Relaxed crystal structures

ZrTi3Mo2 (Cmmm), relaxed in r2SCAN:
{"group": "Cmmm", "cell": {"a": 4.69, "b": 9.909, "c": 4.467}, "sites": [["Zr", "2a", 0, 0, 0], ["Ti", "4i", 0, 0.3215, 0], ["Ti", "2c", 0.5, 0, 0.5], ["Mo", "4j", 0, 0.1785, 0.5]]}
